Relaxed structures from a DFT study of the reaction PH2* → PH* + H* (decomposition of an adsorbed fragment; the group's H moves to a surface Si atom that is two bonds from its site, and its P atom bonds to a surface Si atom that is two bonds from its site) at the two atoms of one dimer (Si-PH2 and Si-H) on otherwise clean Si(001)-2×1, strained by −1.5% in its plane

They can include metastable forms and reference structures, such as a clean host or a free molecule. Learned potentials proposed many of the starting structures, and made any amorphous part.

A slab (H35PSi112), relaxed in r2SCAN+rVV10 with the first 64 atoms held:
148
Lattice="15.1441 0 0 0 15.1441 0 0 0 25" pbc="T T F"
H 1.893 0.771 6
H 5.679 0.771 6
H 9.465 0.771 6
H 13.251 0.771 6
H 1.893 3.015 6
H 5.679 3.015 6
H 9.465 3.015 6
H 13.251 3.015 6
H 1.893 4.557 6
H 5.679 4.557 6
H 9.465 4.557 6
H 13.251 4.557 6
H 1.893 6.801 6
H 5.679 6.801 6
H 9.465 6.801 6
H 13.251 6.801 6
H 1.893 8.343 6
H 5.679 8.343 6
H 9.465 8.343 6
H 13.251 8.343 6
H 1.893 10.587 6
H 5.679 10.587 6
H 9.465 10.587 6
H 13.251 10.587 6
H 1.893 12.129 6
H 5.679 12.129 6
H 9.465 12.129 6
H 13.251 12.129 6
H 1.893 14.373 6
H 5.679 14.373 6
H 9.465 14.373 6
H 13.251 14.373 6
Si 1.893 1.893 6.98
Si 5.679 1.893 6.98
Si 9.465 1.893 6.98
Si 13.251 1.893 6.98
Si 1.893 5.679 6.98
Si 5.679 5.679 6.98
Si 9.465 5.679 6.98
Si 13.251 5.679 6.98
Si 1.893 9.465 6.98
Si 5.679 9.465 6.98
Si 9.465 9.465 6.98
Si 13.251 9.465 6.98
Si 1.893 13.251 6.98
Si 5.679 13.251 6.98
Si 9.465 13.251 6.98
Si 13.251 13.251 6.98
Si 0 1.893 8.354
Si 3.786 1.893 8.354
Si 7.572 1.893 8.354
Si 11.358 1.893 8.354
Si 0 5.679 8.354
Si 3.786 5.679 8.354
Si 7.572 5.679 8.354
Si 11.358 5.679 8.354
Si 0 9.465 8.354
Si 3.786 9.465 8.354
Si 7.572 9.465 8.354
Si 11.358 9.465 8.354
Si 0 13.251 8.354
Si 3.786 13.251 8.354
Si 7.572 13.251 8.354
Si 11.358 13.251 8.354
Si 3.805 0 9.728
Si 7.508 0 9.726
Si 11.372 0 9.728
Si 15.08 0 9.725
Si 3.846 3.784 9.723
Si 7.557 3.785 9.726
Si 11.417 3.786 9.729
Si 15.123 3.786 9.726
Si 3.803 7.572 9.725
Si 7.513 7.572 9.72
Si 11.388 7.572 9.719
Si 15.081 7.572 9.726
Si 3.845 11.36 9.722
Si 7.557 11.359 9.726
Si 11.416 11.358 9.73
Si 15.122 11.358 9.726
Si 1.865 0 11.002
Si 9.433 0 11.007
Si 1.919 3.786 11
Si 9.489 3.789 11.014
Si 1.866 7.572 11.003
Si 9.448 7.572 10.983
Si 1.918 11.359 11
Si 9.488 11.355 11.015
Si 5.652 0.001 11.199
Si 13.221 0 11.194
Si 5.706 3.778 11.185
Si 13.278 3.788 11.197
Si 5.655 7.572 11.185
Si 13.228 7.571 11.198
Si 5.705 11.367 11.185
Si 13.277 11.355 11.197
Si 1.894 1.894 12.347
Si 1.894 5.678 12.347
Si 9.508 5.693 12.333
Si 1.893 9.467 12.347
Si 9.502 9.45 12.335
Si 1.894 13.251 12.347
Si 9.465 1.892 12.358
Si 9.465 13.253 12.358
Si 5.684 1.894 12.621
Si 13.253 1.892 12.614
Si 5.668 5.673 12.594
Si 13.245 5.677 12.619
Si 5.665 9.471 12.594
Si 13.243 9.465 12.621
Si 5.683 13.251 12.619
Si 13.253 13.251 12.614
Si 7.679 5.716 13.826
Si 7.672 9.427 13.831
Si 0.099 1.779 13.892
Si 7.671 1.773 13.91
Si 3.69 2.008 13.891
Si 11.267 1.999 13.897
Si 3.691 5.563 13.89
Si 11.249 5.62 13.888
Si 0.096 5.788 13.887
Si 0.095 9.351 13.888
Si 11.245 9.52 13.888
Si 3.689 9.584 13.89
Si 3.69 13.139 13.891
Si 11.267 13.146 13.898
Si 0.098 13.361 13.89
Si 7.669 13.374 13.908
Si 2.798 0.002 14.63
Si 10.369 0.001 14.643
Si 0.99 3.785 14.632
Si 8.613 3.754 14.64
Si 2.804 7.573 14.624
Si 0.989 11.354 14.63
Si 8.609 11.391 14.633
Si 8.321 7.571 15.115
Si 10.72 7.569 15.084
Si 8.153 0 15.409
Si 3.207 3.786 15.393
Si 10.819 3.803 15.366
Si 0.591 7.569 15.381
Si 10.813 11.339 15.363
Si 3.205 11.361 15.393
Si 0.584 15.142 15.389
H 11.232 7.571 16.487
H 6.108 7.628 16.762
P 7.439 7.367 17.195
H 7.674 8.72 17.564

A slab (H35PSi112), relaxed in r2SCAN+rVV10 with the first 64 atoms held:
148
Lattice="15.1441 0 0 0 15.1441 0 0 0 25" pbc="T T F"
H 1.893 0.771 6
H 5.679 0.771 6
H 9.465 0.771 6
H 13.251 0.771 6
H 1.893 3.015 6
H 5.679 3.015 6
H 9.465 3.015 6
H 13.251 3.015 6
H 1.893 4.557 6
H 5.679 4.557 6
H 9.465 4.557 6
H 13.251 4.557 6
H 1.893 6.801 6
H 5.679 6.801 6
H 9.465 6.801 6
H 13.251 6.801 6
H 1.893 8.343 6
H 5.679 8.343 6
H 9.465 8.343 6
H 13.251 8.343 6
H 1.893 10.587 6
H 5.679 10.587 6
H 9.465 10.587 6
H 13.251 10.587 6
H 1.893 12.129 6
H 5.679 12.129 6
H 9.465 12.129 6
H 13.251 12.129 6
H 1.893 14.373 6
H 5.679 14.373 6
H 9.465 14.373 6
H 13.251 14.373 6
Si 1.893 1.893 6.98
Si 5.679 1.893 6.98
Si 9.465 1.893 6.98
Si 13.251 1.893 6.98
Si 1.893 5.679 6.98
Si 5.679 5.679 6.98
Si 9.465 5.679 6.98
Si 13.251 5.679 6.98
Si 1.893 9.465 6.98
Si 5.679 9.465 6.98
Si 9.465 9.465 6.98
Si 13.251 9.465 6.98
Si 1.893 13.251 6.98
Si 5.679 13.251 6.98
Si 9.465 13.251 6.98
Si 13.251 13.251 6.98
Si 0 1.893 8.354
Si 3.786 1.893 8.354
Si 7.572 1.893 8.354
Si 11.358 1.893 8.354
Si 0 5.679 8.354
Si 3.786 5.679 8.354
Si 7.572 5.679 8.354
Si 11.358 5.679 8.354
Si 0 9.465 8.354
Si 3.786 9.465 8.354
Si 7.572 9.465 8.354
Si 11.358 9.465 8.354
Si 0 13.251 8.354
Si 3.786 13.251 8.354
Si 7.572 13.251 8.354
Si 11.358 13.251 8.354
Si 3.849 0 9.725
Si 7.558 0 9.727
Si 11.422 0 9.727
Si 15.125 0 9.728
Si 3.808 3.786 9.725
Si 7.516 3.786 9.731
Si 11.374 3.784 9.726
Si 15.085 3.785 9.724
Si 3.848 7.572 9.725
Si 7.543 7.572 9.719
Si 11.417 7.572 9.721
Si 15.127 7.572 9.726
Si 3.807 11.359 9.725
Si 7.516 11.358 9.73
Si 11.375 11.36 9.726
Si 15.085 11.36 9.724
Si 1.92 -0.001 11.002
Si 1.869 3.786 11.001
Si 9.445 3.787 11.016
Si 1.92 7.572 11.004
Si 9.482 7.571 10.984
Si 1.869 11.358 11.002
Si 9.446 11.351 11.015
Si 9.496 15.142 11.008
Si 5.709 0 11.193
Si 13.278 0.001 11.2
Si 5.653 3.789 11.195
Si 13.225 3.778 11.187
Si 5.702 7.573 11.196
Si 13.275 7.572 11.188
Si 5.652 11.357 11.194
Si 13.225 11.366 11.186
Si 1.892 1.893 12.347
Si 1.896 5.677 12.349
Si 9.436 5.693 12.334
Si 9.431 9.448 12.337
Si 1.895 9.466 12.349
Si 1.893 13.25 12.349
Si 9.466 1.888 12.361
Si 9.466 13.249 12.358
Si 5.677 1.893 12.611
Si 13.246 1.894 12.621
Si 5.687 5.679 12.617
Si 13.263 5.673 12.598
Si 5.685 9.469 12.614
Si 13.262 9.471 12.596
Si 5.677 13.253 12.611
Si 13.247 13.251 12.62
Si 11.257 5.716 13.842
Si 11.256 9.429 13.84
Si 3.688 1.783 13.89
Si 11.259 1.774 13.913
Si 0.097 2.005 13.891
Si 7.661 2 13.898
Si 0.099 5.559 13.89
Si 7.688 5.624 13.877
Si 3.695 5.794 13.89
Si 3.694 9.358 13.887
Si 7.68 9.523 13.879
Si 0.097 9.583 13.889
Si 0.097 13.136 13.892
Si 7.664 13.145 13.895
Si 3.689 13.367 13.892
Si 11.26 13.374 13.909
Si 8.559 0.002 14.644
Si 2.801 3.791 14.633
Si 10.312 3.754 14.643
Si 0.981 7.572 14.624
Si 2.799 11.361 14.632
Si 10.316 11.394 14.638
Si 0.989 15.143 14.633
Si 8.183 7.573 15.091
Si 10.583 7.574 15.111
Si 3.205 0.004 15.392
Si 10.776 0.001 15.412
Si 0.585 3.783 15.393
Si 8.106 3.809 15.363
Si 3.195 7.577 15.381
Si 8.111 11.338 15.361
Si 0.583 11.358 15.395
H 11.173 7.575 16.481
H 6.043 7.347 16.792
P 7.403 7.413 17.215
H 7.353 8.824 17.406

A slab (H35PSi112), relaxed in r2SCAN+rVV10 with the first 64 atoms held:
148
Lattice="15.1441 0 0 0 15.1441 0 0 0 25" pbc="T T F"
H 1.893 0.771 6
H 5.679 0.771 6
H 9.465 0.771 6
H 13.251 0.771 6
H 1.893 3.015 6
H 5.679 3.015 6
H 9.465 3.015 6
H 13.251 3.015 6
H 1.893 4.557 6
H 5.679 4.557 6
H 9.465 4.557 6
H 13.251 4.557 6
H 1.893 6.801 6
H 5.679 6.801 6
H 9.465 6.801 6
H 13.251 6.801 6
H 1.893 8.343 6
H 5.679 8.343 6
H 9.465 8.343 6
H 13.251 8.343 6
H 1.893 10.587 6
H 5.679 10.587 6
H 9.465 10.587 6
H 13.251 10.587 6
H 1.893 12.129 6
H 5.679 12.129 6
H 9.465 12.129 6
H 13.251 12.129 6
H 1.893 14.373 6
H 5.679 14.373 6
H 9.465 14.373 6
H 13.251 14.373 6
Si 1.893 1.893 6.98
Si 5.679 1.893 6.98
Si 9.465 1.893 6.98
Si 13.251 1.893 6.98
Si 1.893 5.679 6.98
Si 5.679 5.679 6.98
Si 9.465 5.679 6.98
Si 13.251 5.679 6.98
Si 1.893 9.465 6.98
Si 5.679 9.465 6.98
Si 9.465 9.465 6.98
Si 13.251 9.465 6.98
Si 1.893 13.251 6.98
Si 5.679 13.251 6.98
Si 9.465 13.251 6.98
Si 13.251 13.251 6.98
Si 0 1.893 8.354
Si 3.786 1.893 8.354
Si 7.572 1.893 8.354
Si 11.358 1.893 8.354
Si 0 5.679 8.354
Si 3.786 5.679 8.354
Si 7.572 5.679 8.354
Si 11.358 5.679 8.354
Si 0 9.465 8.354
Si 3.786 9.465 8.354
Si 7.572 9.465 8.354
Si 11.358 9.465 8.354
Si 0 13.251 8.354
Si 3.786 13.251 8.354
Si 7.572 13.251 8.354
Si 11.358 13.251 8.354
Si 3.85 0 9.725
Si 7.558 0 9.728
Si 11.422 0 9.726
Si 15.125 0 9.728
Si 3.808 3.786 9.726
Si 7.515 3.787 9.73
Si 11.373 3.784 9.726
Si 15.085 3.785 9.723
Si 3.849 7.572 9.725
Si 7.543 7.572 9.719
Si 11.416 7.572 9.72
Si 15.127 7.572 9.726
Si 3.807 11.359 9.725
Si 7.515 11.358 9.73
Si 11.374 11.359 9.725
Si 15.084 11.36 9.723
Si 1.921 0 11.002
Si 9.496 -0.001 11.007
Si 1.868 3.786 11
Si 9.444 3.788 11.016
Si 1.92 7.573 11.003
Si 9.482 7.572 10.984
Si 1.867 11.359 11.001
Si 9.444 11.352 11.015
Si 5.709 0.001 11.194
Si 13.277 0 11.199
Si 5.653 3.789 11.196
Si 13.224 3.778 11.186
Si 5.702 7.572 11.197
Si 13.274 7.572 11.187
Si 5.652 11.357 11.195
Si 13.224 11.366 11.186
Si 1.891 1.894 12.347
Si 1.893 5.679 12.347
Si 9.434 5.693 12.334
Si 9.429 9.449 12.337
Si 1.893 9.467 12.348
Si 1.893 13.251 12.346
Si 9.466 1.889 12.36
Si 9.464 13.25 12.356
Si 5.678 1.893 12.613
Si 13.246 1.894 12.62
Si 5.686 5.679 12.619
Si 13.262 5.673 12.596
Si 5.684 9.468 12.615
Si 13.261 9.471 12.596
Si 13.246 13.25 12.621
Si 5.677 13.252 12.612
Si 11.256 5.716 13.84
Si 11.255 9.427 13.84
Si 3.688 1.784 13.89
Si 11.26 1.772 13.911
Si 0.096 2.005 13.89
Si 7.663 2.002 13.898
Si 0.096 5.56 13.889
Si 7.687 5.622 13.879
Si 3.692 5.792 13.887
Si 3.692 9.356 13.887
Si 7.679 9.522 13.88
Si 0.096 9.582 13.889
Si 0.097 13.136 13.891
Si 7.663 13.146 13.895
Si 3.688 13.365 13.891
Si 11.258 13.372 13.909
Si 0.99 -0.001 14.628
Si 8.56 0.002 14.642
Si 2.793 3.789 14.627
Si 10.317 3.752 14.64
Si 0.98 7.571 14.623
Si 2.799 11.359 14.632
Si 10.315 11.392 14.637
Si 8.182 7.572 15.091
Si 10.582 7.572 15.11
Si 3.203 0.002 15.388
Si 10.775 -0.001 15.41
Si 0.579 3.783 15.392
Si 8.113 3.809 15.364
Si 3.194 7.574 15.381
Si 8.109 11.338 15.36
Si 0.582 11.359 15.392
H 11.173 7.573 16.479
H 6.046 7.403 16.806
P 7.411 7.412 17.219
H 7.424 8.82 17.43

A slab (H35PSi112), relaxed in r2SCAN+rVV10 with the first 64 atoms held:
148
Lattice="15.1441 0 0 0 15.1441 0 0 0 25" pbc="T T F"
H 1.893 0.771 6
H 5.679 0.771 6
H 9.465 0.771 6
H 13.251 0.771 6
H 1.893 3.015 6
H 5.679 3.015 6
H 9.465 3.015 6
H 13.251 3.015 6
H 1.893 4.557 6
H 5.679 4.557 6
H 9.465 4.557 6
H 13.251 4.557 6
H 1.893 6.801 6
H 5.679 6.801 6
H 9.465 6.801 6
H 13.251 6.801 6
H 1.893 8.343 6
H 5.679 8.343 6
H 9.465 8.343 6
H 13.251 8.343 6
H 1.893 10.587 6
H 5.679 10.587 6
H 9.465 10.587 6
H 13.251 10.587 6
H 1.893 12.129 6
H 5.679 12.129 6
H 9.465 12.129 6
H 13.251 12.129 6
H 1.893 14.373 6
H 5.679 14.373 6
H 9.465 14.373 6
H 13.251 14.373 6
Si 1.893 1.893 6.98
Si 5.679 1.893 6.98
Si 9.465 1.893 6.98
Si 13.251 1.893 6.98
Si 1.893 5.679 6.98
Si 5.679 5.679 6.98
Si 9.465 5.679 6.98
Si 13.251 5.679 6.98
Si 1.893 9.465 6.98
Si 5.679 9.465 6.98
Si 9.465 9.465 6.98
Si 13.251 9.465 6.98
Si 1.893 13.251 6.98
Si 5.679 13.251 6.98
Si 9.465 13.251 6.98
Si 13.251 13.251 6.98
Si 0 1.893 8.354
Si 3.786 1.893 8.354
Si 7.572 1.893 8.354
Si 11.358 1.893 8.354
Si 0 5.679 8.354
Si 3.786 5.679 8.354
Si 7.572 5.679 8.354
Si 11.358 5.679 8.354
Si 0 9.465 8.354
Si 3.786 9.465 8.354
Si 7.572 9.465 8.354
Si 11.358 9.465 8.354
Si 0 13.251 8.354
Si 3.786 13.251 8.354
Si 7.572 13.251 8.354
Si 11.358 13.251 8.354
Si 3.838 0.003 9.73
Si 7.535 0.004 9.733
Si 15.101 -0.001 9.734
Si 3.816 3.777 9.719
Si 7.531 3.781 9.722
Si 11.423 3.771 9.695
Si 15.11 3.784 9.714
Si 3.827 7.58 9.707
Si 7.54 7.575 9.708
Si 11.43 7.59 9.709
Si 15.119 7.576 9.728
Si 11.365 11.348 9.745
Si 3.818 11.355 9.742
Si 7.531 11.355 9.746
Si 15.081 11.357 9.725
Si 11.368 0.009 9.756
Si 9.497 3.74 10.946
Si 9.489 7.623 10.948
Si 1.885 3.785 11.002
Si 1.914 7.574 11.002
Si 1.866 11.359 11.003
Si 1.903 15.143 11.001
Si 9.431 0.034 11.071
Si 9.442 11.33 11.07
Si 5.692 0.01 11.208
Si 5.662 3.755 11.179
Si 13.26 3.782 11.168
Si 5.678 7.591 11.151
Si 13.273 7.589 11.198
Si 5.678 11.354 11.224
Si 13.226 11.351 11.199
Si 13.241 15.141 11.209
Si 9.614 5.68 12.142
Si 1.885 1.892 12.346
Si 1.927 5.679 12.346
Si 1.877 9.465 12.35
Si 9.391 1.951 12.427
Si 9.432 9.415 12.431
Si 1.881 13.251 12.35
Si 9.441 13.254 12.382
Si 5.652 5.683 12.512
Si 13.251 1.906 12.608
Si 13.307 5.673 12.574
Si 5.674 9.439 12.635
Si 13.219 9.47 12.643
Si 13.231 13.242 12.627
Si 5.673 13.262 12.63
Si 5.694 1.896 12.659
Si 7.77 5.669 13.466
Si 11.294 5.681 13.77
Si 3.68 1.773 13.886
Si 0.093 2.016 13.891
Si 11.254 1.961 13.881
Si 0.128 5.567 13.877
Si 3.725 5.793 13.892
Si 3.675 9.347 13.887
Si 11.215 9.498 13.934
Si 0.082 9.58 13.898
Si 0.084 13.135 13.894
Si 11.242 13.14 13.919
Si 3.677 13.371 13.894
Si 7.652 13.359 13.928
Si 7.644 1.931 14.038
Si 7.614 9.309 14.011
Si 0.969 0.001 14.63
Si 2.814 3.788 14.623
Si 0.993 7.579 14.629
Si 2.799 11.359 14.632
Si 8.542 11.343 14.697
Si 10.326 15.134 14.665
Si 10.616 3.87 15.08
Si 8.228 4.051 15.053
Si 8.297 7.253 15.064
Si 10.681 7.516 15.075
Si 3.181 0.003 15.393
Si 8.129 0.028 15.393
Si 0.6 3.796 15.388
Si 3.211 7.57 15.391
Si 10.757 11.334 15.367
Si 0.585 11.359 15.391
H 6.271 5.702 16.282
H 11.186 3.916 16.457
H 11.223 7.42 16.463
P 7.633 5.669 16.715

A slab (H35PSi112), relaxed in r2SCAN+rVV10 with the first 64 atoms held:
148
Lattice="15.1441 0 0 0 15.1441 0 0 0 25" pbc="T T F"
H 1.893 0.771 6
H 5.679 0.771 6
H 9.465 0.771 6
H 13.251 0.771 6
H 1.893 3.015 6
H 5.679 3.015 6
H 9.465 3.015 6
H 13.251 3.015 6
H 1.893 4.557 6
H 5.679 4.557 6
H 9.465 4.557 6
H 13.251 4.557 6
H 1.893 6.801 6
H 5.679 6.801 6
H 9.465 6.801 6
H 13.251 6.801 6
H 1.893 8.343 6
H 5.679 8.343 6
H 9.465 8.343 6
H 13.251 8.343 6
H 1.893 10.587 6
H 5.679 10.587 6
H 9.465 10.587 6
H 13.251 10.587 6
H 1.893 12.129 6
H 5.679 12.129 6
H 9.465 12.129 6
H 13.251 12.129 6
H 1.893 14.373 6
H 5.679 14.373 6
H 9.465 14.373 6
H 13.251 14.373 6
Si 1.893 1.893 6.98
Si 5.679 1.893 6.98
Si 9.465 1.893 6.98
Si 13.251 1.893 6.98
Si 1.893 5.679 6.98
Si 5.679 5.679 6.98
Si 9.465 5.679 6.98
Si 13.251 5.679 6.98
Si 1.893 9.465 6.98
Si 5.679 9.465 6.98
Si 9.465 9.465 6.98
Si 13.251 9.465 6.98
Si 1.893 13.251 6.98
Si 5.679 13.251 6.98
Si 9.465 13.251 6.98
Si 13.251 13.251 6.98
Si 0 1.893 8.354
Si 3.786 1.893 8.354
Si 7.572 1.893 8.354
Si 11.358 1.893 8.354
Si 0 5.679 8.354
Si 3.786 5.679 8.354
Si 7.572 5.679 8.354
Si 11.358 5.679 8.354
Si 0 9.465 8.354
Si 3.786 9.465 8.354
Si 7.572 9.465 8.354
Si 11.358 9.465 8.354
Si 0 13.251 8.354
Si 3.786 13.251 8.354
Si 7.572 13.251 8.354
Si 11.358 13.251 8.354
Si 3.849 0.002 9.729
Si 3.804 3.778 9.711
Si 7.518 3.781 9.715
Si 11.411 3.767 9.698
Si 15.104 3.78 9.714
Si 3.83 7.582 9.707
Si 7.539 7.576 9.707
Si 11.429 7.589 9.709
Si 15.127 7.577 9.721
Si 3.81 11.354 9.741
Si 7.52 11.354 9.74
Si 11.357 11.35 9.748
Si 15.074 11.357 9.727
Si 15.11 15.142 9.733
Si 7.571 0.013 9.755
Si 11.386 0.011 9.762
Si 9.476 3.748 10.947
Si 9.487 7.668 10.948
Si 1.88 3.785 11.001
Si 1.917 7.576 11.001
Si 1.859 11.358 11.005
Si 1.913 15.135 10.997
Si 9.476 0.031 11.117
Si 9.423 11.336 11.061
Si 5.648 3.765 11.166
Si 13.251 3.764 11.168
Si 5.679 7.609 11.152
Si 13.283 7.597 11.182
Si 5.666 11.343 11.218
Si 13.22 11.35 11.202
Si 5.71 15.141 11.204
Si 13.26 15.114 11.215
Si 9.569 5.706 12.107
Si 1.889 1.888 12.334
Si 1.919 5.679 12.343
Si 9.43 9.438 12.446
Si 1.879 9.464 12.353
Si 9.494 13.236 12.401
Si 1.886 13.25 12.356
Si 9.421 1.996 12.486
Si 5.626 5.693 12.5
Si 13.331 5.672 12.537
Si 5.659 1.897 12.628
Si 13.274 1.884 12.609
Si 13.208 9.463 12.636
Si 5.679 13.248 12.624
Si 5.698 9.445 12.654
Si 13.212 13.225 12.651
Si 7.738 5.705 13.457
Si 11.31 5.722 13.693
Si 3.669 1.771 13.887
Si 0.113 1.998 13.89
Si 0.126 5.565 13.878
Si 3.713 5.799 13.894
Si 3.683 9.35 13.882
Si 11.221 9.528 13.93
Si 0.073 9.578 13.89
Si 0.08 13.125 13.895
Si 7.671 13.15 13.895
Si 3.686 13.361 13.893
Si 11.33 1.772 13.969
Si 7.574 2.019 14.035
Si 7.65 9.393 14.024
Si 11.23 13.097 13.953
Si 2.806 3.792 14.617
Si 10.503 3.792 14.639
Si 0.987 7.582 14.625
Si 2.798 11.354 14.634
Si 0.984 15.124 14.631
Si 8.528 0.003 14.703
Si 8.283 7.296 15.041
Si 10.668 7.52 15.046
Si 8.193 4.093 15.054
Si 8.407 11.307 15.201
Si 10.754 15.045 15.22
Si 0.594 3.787 15.384
Si 3.205 7.578 15.389
Si 0.584 11.35 15.388
Si 10.821 11.3 15.447
Si 3.199 15.139 15.395
H 6.34 5.694 16.381
H 11.216 7.375 16.427
H 7.698 11.4 16.513
P 7.725 5.706 16.734

A slab (H35PSi112), relaxed in r2SCAN+rVV10 with the first 64 atoms held:
148
Lattice="15.1441 0 0 0 15.1441 0 0 0 25" pbc="T T F"
H 1.893 0.771 6
H 5.679 0.771 6
H 9.465 0.771 6
H 13.251 0.771 6
H 1.893 3.015 6
H 5.679 3.015 6
H 9.465 3.015 6
H 13.251 3.015 6
H 1.893 4.557 6
H 5.679 4.557 6
H 9.465 4.557 6
H 13.251 4.557 6
H 1.893 6.801 6
H 5.679 6.801 6
H 9.465 6.801 6
H 13.251 6.801 6
H 1.893 8.343 6
H 5.679 8.343 6
H 9.465 8.343 6
H 13.251 8.343 6
H 1.893 10.587 6
H 5.679 10.587 6
H 9.465 10.587 6
H 13.251 10.587 6
H 1.893 12.129 6
H 5.679 12.129 6
H 9.465 12.129 6
H 13.251 12.129 6
H 1.893 14.373 6
H 5.679 14.373 6
H 9.465 14.373 6
H 13.251 14.373 6
Si 1.893 1.893 6.98
Si 5.679 1.893 6.98
Si 9.465 1.893 6.98
Si 13.251 1.893 6.98
Si 1.893 5.679 6.98
Si 5.679 5.679 6.98
Si 9.465 5.679 6.98
Si 13.251 5.679 6.98
Si 1.893 9.465 6.98
Si 5.679 9.465 6.98
Si 9.465 9.465 6.98
Si 13.251 9.465 6.98
Si 1.893 13.251 6.98
Si 5.679 13.251 6.98
Si 9.465 13.251 6.98
Si 13.251 13.251 6.98
Si 0 1.893 8.354
Si 3.786 1.893 8.354
Si 7.572 1.893 8.354
Si 11.358 1.893 8.354
Si 0 5.679 8.354
Si 3.786 5.679 8.354
Si 7.572 5.679 8.354
Si 11.358 5.679 8.354
Si 0 9.465 8.354
Si 3.786 9.465 8.354
Si 7.572 9.465 8.354
Si 11.358 9.465 8.354
Si 0 13.251 8.354
Si 3.786 13.251 8.354
Si 7.572 13.251 8.354
Si 11.358 13.251 8.354
Si 3.834 0.007 9.728
Si 7.538 0.001 9.74
Si 15.098 0.005 9.731
Si 3.817 3.777 9.722
Si 7.544 3.777 9.732
Si 11.428 3.769 9.699
Si 15.107 3.785 9.718
Si 3.826 7.578 9.703
Si 7.546 7.578 9.711
Si 11.435 7.593 9.711
Si 15.123 7.573 9.726
Si 3.814 11.356 9.734
Si 7.518 11.355 9.734
Si 11.365 11.35 9.738
Si 15.086 11.357 9.718
Si 11.356 0.003 9.77
Si 1.9 0.006 10.998
Si 9.511 3.717 10.963
Si 1.884 3.787 11.004
Si 1.917 7.569 11.002
Si 9.496 7.601 10.956
Si 9.43 11.32 11.047
Si 1.868 11.359 10.999
Si 9.417 0.028 11.108
Si 5.676 7.579 11.142
Si 5.687 0.032 11.203
Si 13.243 0.027 11.207
Si 5.666 3.759 11.179
Si 13.263 3.788 11.178
Si 13.279 7.569 11.195
Si 5.668 11.357 11.213
Si 13.23 11.354 11.183
Si 9.643 5.664 12.151
Si 1.88 9.466 12.341
Si 1.881 13.255 12.339
Si 1.889 1.894 12.35
Si 1.927 5.68 12.354
Si 9.432 9.425 12.413
Si 9.438 13.207 12.397
Si 9.421 1.936 12.484
Si 5.667 5.682 12.519
Si 13.232 1.924 12.635
Si 13.276 5.671 12.601
Si 5.653 9.436 12.606
Si 13.252 9.464 12.609
Si 5.642 13.274 12.603
Si 13.27 13.257 12.588
Si 5.709 1.912 12.671
Si 7.791 5.654 13.461
Si 11.272 5.596 13.821
Si 3.687 1.782 13.884
Si 0.091 2.027 13.893
Si 0.117 5.565 13.879
Si 3.734 5.793 13.892
Si 3.671 9.346 13.885
Si 11.255 9.44 13.881
Si 0.093 9.577 13.891
Si 0.096 13.146 13.887
Si 11.29 13.257 13.86
Si 3.665 13.38 13.89
Si 7.59 13.397 13.93
Si 11.273 2.107 13.97
Si 7.59 9.29 13.963
Si 7.655 2.011 14.056
Si 0.973 0.017 14.628
Si 2.819 3.794 14.627
Si 0.995 7.57 14.626
Si 2.798 11.361 14.624
Si 10.39 0.103 14.654
Si 8.324 11.364 14.713
Si 8.299 7.257 15.05
Si 8.366 4.091 15.077
Si 10.683 7.492 15.059
Si 10.678 11.366 15.094
Si 8.173 0.069 15.333
Si 3.186 0.012 15.393
Si 0.605 3.801 15.391
Si 10.768 3.916 15.405
Si 3.213 7.57 15.389
Si 0.584 11.362 15.381
H 6.269 5.702 16.195
H 11.219 7.467 16.451
H 11.041 11.36 16.538
P 7.608 5.698 16.699
